Relaxed surfaces of SrMn7O8 (P3m1)

Miller indices refer to the conventional cell with roughly a = 6.9 Å, c = 5.5 Å. A slab's termination, or an adsorbate's site, needn't be the most stable one. Unless it was free, the lattice is the bulk crystal's, which may come from another functional.

A (10-10) slab (14 Mn, 16 O and 2 Sr atoms, net moment 10 μB), relaxed in r2SCAN+U with the first 16 atoms held:
32
Lattice="5.4486 0 0 0 7.0039 0 0 0 25.2835" pbc="T T F"
O 4.836 1.961 10.513
O 4.836 5.043 10.513
Mn 2.813 1.829 10.64
Mn 2.813 5.175 10.64
Sr 0.093 0 11.538
O 2.552 0 11.625
Mn 0.076 3.502 11.605
O 2.151 3.502 11.678
Mn 2.818 3.502 13.647
O 4.903 3.502 13.605
Mn 2.837 0 13.68
O 4.855 0 13.754
Mn 0.106 1.738 14.507
Mn 0.106 5.266 14.507
O 2.176 1.763 14.594
O 2.176 5.241 14.594
O 4.8 3.502 7.644
O 4.834 0 8.025
Mn 2.933 3.502 8.051
Mn 2.926 0 8.174
Mn 0.018 1.833 8.512
Mn 0.018 5.171 8.512
O 2.095 1.769 8.684
O 2.095 5.235 8.684
O 4.926 1.703 16.474
O 4.926 5.301 16.474
Mn 2.851 1.756 16.589
Mn 2.851 5.248 16.589
Mn 0.356 0 16.935
O 2.221 0 17.374
O 2.469 3.502 17.544
Sr 0.093 3.502 17.819

A (11-20) slab (21 Mn, 24 O and 3 Sr atoms, net moment 15 μB), relaxed in r2SCAN+U with the first 24 atoms held:
48
Lattice="5.4486 0 0 -0.0709 12.0517 0 0 0 25.7968" pbc="T T F"
O 4.836 1.08 10.973
Mn 2.813 1.132 11.148
Mn 0.035 5.263 11.132
O 2.105 5.199 11.195
O 2.08 11.217 11.233
Mn 0.005 11.253 11.169
O 4.784 7.147 11.327
Mn 2.766 7.183 11.263
Sr 0.093 2.287 12.827
Mn 0.035 8.293 12.835
O 2.552 2.244 12.903
Mn 2.813 4.321 12.941
O 4.836 4.498 12.894
O 2.105 8.272 12.923
Mn 2.747 10.252 12.95
O 4.832 10.273 12.913
O 4.836 7.185 14.405
Mn 0.076 5.307 14.601
Mn 2.813 7.238 14.58
O 2.105 11.305 14.627
Mn 0.035 11.369 14.564
Mn 2.837 1.237 14.694
O 2.151 5.271 14.665
O 4.855 1.201 14.759
O 4.761 1.206 7.788
O 1.962 11.186 8.025
Mn 2.896 0.851 8.118
Mn 0.045 11.512 8.105
Sr 5.368 7.984 9.201
Mn 0.017 2.293 9.33
O 2.086 2.182 9.489
O 2.294 8.115 9.536
O 4.78 10.247 9.48
O 4.818 4.179 9.577
Mn 2.691 10.073 9.594
Mn 2.915 3.976 9.848
Mn 2.929 4.138 16.106
O 2.128 2.32 16.339
O 4.859 4.358 16.252
O 2.363 8.242 16.284
Mn 2.739 10.22 16.299
O 4.825 10.37 16.283
Mn 0.056 2.464 16.37
Sr -0.032 8.092 16.525
Mn 0.066 11.717 17.574
Mn 2.909 1.046 17.78
O 1.966 11.38 17.804
O 4.803 1.403 17.941

A (21-30) slab (35 Mn, 40 O and 5 Sr atoms, net moment 25 μB), relaxed in r2SCAN+U with the first 32 atoms held:
80
Lattice="5.4486 0 0 -0.0709 18.4786 0 0 0 28.0512" pbc="T T F"
O 4.765 18.174 12.04
Mn 2.742 18.008 12.118
O 4.784 8.643 12.246
Mn 2.766 8.667 12.176
Mn 0.035 6.756 12.404
Sr 0.022 15.988 12.385
O 2.105 6.705 12.479
O 2.481 15.961 12.467
O 4.836 2.616 13.025
Mn 2.813 2.7 13.188
O 4.832 12.009 13.224
Mn 2.747 11.996 13.264
Mn 0.035 10.05 13.515
Mn 0.076 0.807 13.567
O 2.151 0.783 13.637
O 2.105 10.045 13.605
O 4.836 6.332 14.278
Mn 2.813 6.166 14.357
Mn 2.766 15.304 14.415
O 4.784 15.28 14.485
Sr 0.093 4.146 14.623
Mn 0.035 13.393 14.643
O 2.552 4.118 14.705
O 2.105 13.341 14.717
O 4.836 9.252 15.263
Mn 2.813 9.336 15.426
Mn 2.818 0.154 15.502
O 4.903 0.167 15.462
Mn 0.076 7.443 15.805
Mn 0.035 16.686 15.753
O 2.105 16.682 15.844
O 2.151 7.42 15.875
O 4.702 13.935 7.642
Mn 2.843 13.659 8.069
O 1.965 11.952 8.263
Mn 0.046 12.269 8.251
Mn -0.02 15.241 8.997
O 4.758 17.109 9.126
O 2.041 15.181 9.216
Mn 2.847 17.001 9.264
O 4.798 2.102 9.827
O 4.769 11.252 9.821
Sr 5.365 8.994 9.979
Mn 2.685 11.137 9.997
Mn 0.023 0.239 10.115
Mn 2.932 1.936 10.209
O 2.098 0.103 10.25
O 2.284 9.2 10.296
O 4.789 14.335 10.786
O 4.838 5.346 11.124
Mn 2.777 14.432 11.057
Mn 0.02 3.418 11.168
Mn 0.003 12.493 11.323
O 2.098 3.399 11.355
Mn 2.93 5.248 11.404
O 2.069 12.566 11.413
O 4.844 12.718 16.5
Mn 2.879 3.409 16.629
Mn 2.759 12.629 16.593
O 4.904 3.459 16.835
Mn 0.086 1.497 16.898
O 2.149 1.517 16.884
O 2.375 10.659 16.902
Sr -0.019 10.527 17.168
Mn 2.945 6.574 17.493
Mn 0.238 14.207 17.479
O 4.866 6.874 17.623
O 4.845 15.998 17.599
Mn 2.761 15.976 17.715
O 2.117 14.076 17.865
O 2.156 4.824 18.031
Mn 0.093 5.047 18.089
Mn 2.792 0.807 18.769
O 4.875 0.945 18.781
O 2.348 17.356 19.154
Sr -0.019 17.276 19.464
Mn 0.116 2.554 19.724
Mn 2.942 3.898 19.709
O 4.817 4.337 19.851
O 2.015 2.234 20.007
